Relaxed structures: Al0.125Ga0.875As0.5625Sb0.4375/In0.875Ga0.125As on InP(001)

Each layer is strained to the substrate's lattice, and an alloy is one quasirandom cell.

A superlattice of the two layers (Al4As39Ga23In21Sb9), relaxed in r2SCAN:
96
Lattice="8.3226 0 0 0 8.3226 0 0 0 36.0453" pbc="T T T"
Al 0.095 8.314 0.672
Ga 4.075 0.015 0.779
Ga 0.005 4.188 0.81
Ga 4.16 4.159 0.858
As 2.063 4.174 2.198
As 6.264 4.179 2.236
As 2.048 8.311 2.172
Sb 6.272 8.318 2.213
Ga 2.008 2.081 3.53
Ga 2.07 6.241 3.589
Ga 6.341 2.173 3.665
Al 6.246 6.153 3.73
As 0.063 2.097 5.04
As 0.048 6.229 5.033
As 4.107 6.227 5.034
Sb 4.124 2.094 5.083
Ga 0.106 4.169 6.425
Ga 0.089 8.318 6.407
Ga 4.043 4.28 6.534
Ga 4.059 8.203 6.516
As 2.038 4.199 7.939
As 2.04 8.289 7.933
Sb 6.27 8.282 7.948
Sb 6.27 4.201 7.951
Ga 2.068 2.096 9.267
Ga 1.983 6.229 9.376
Ga 6.241 2.078 9.46
Ga 6.368 6.244 9.575
Sb 0.055 2.083 10.946
Sb 4.098 2.094 10.936
Sb 4.119 6.232 10.938
As 0.073 6.233 10.954
Ga 0.034 4.26 12.445
Al 0.123 8.203 12.421
Ga 4.138 4.167 12.544
Ga 4.031 8.321 12.486
As 2.053 4.187 13.898
As 6.276 4.206 13.855
As 2.061 8.279 13.948
Sb 6.241 8.287 13.895
Ga 1.993 2.098 15.246
Ga 6.34 2.195 15.278
Al 6.219 6.121 15.419
Ga 2.096 6.202 15.361
As 0.014 2.104 16.691
Sb 4.156 2.177 16.747
As 0.009 6.215 16.702
As 4.144 6.116 16.803
In 0.026 4.16 18.315
In 4.161 8.24 18.345
In 8.321 8.321 18.262
Ga 4.13 4.222 18.379
As 2.159 4.165 19.849
As 6.159 4.174 19.787
As 2.055 0.002 19.884
As 6.265 8.313 19.874
In 6.223 2.103 21.409
In 2.072 6.237 21.446
In 6.246 6.22 21.426
In 2.095 2.09 21.467
As 4.187 2.078 23.044
As 8.293 2.087 23.022
As 4.167 6.246 23.001
As 8.313 6.234 23.018
In 4.186 4.184 24.596
In 8.295 4.171 24.607
In 4.186 8.301 24.606
In 8.291 8.311 24.616
As 2.084 4.158 26.13
As 2.091 0.004 26.156
As 6.237 4.257 26.229
As 6.223 8.224 26.254
In 2.107 2.097 27.721
In 6.223 2.092 27.715
In 2.101 6.227 27.714
Ga 6.225 6.226 27.715
As 8.224 6.246 29.15
As 0.001 2.071 29.249
As 4.261 6.157 29.238
As 4.169 2.171 29.332
Ga 4.198 4.182 30.747
In 8.293 4.186 30.761
In 4.182 8.303 30.779
In 8.304 8.293 30.786
As 2.188 4.189 32.177
As 6.14 4.165 32.269
As 2.085 8.309 32.338
As 6.239 0.004 32.379
In 2.103 2.146 33.828
In 6.222 2.114 33.91
In 2.124 6.189 33.859
In 6.206 6.216 33.901
As 0.03 2.132 35.449
As 0.021 6.205 35.422
As 4.132 2.111 35.495
As 4.146 6.224 35.52
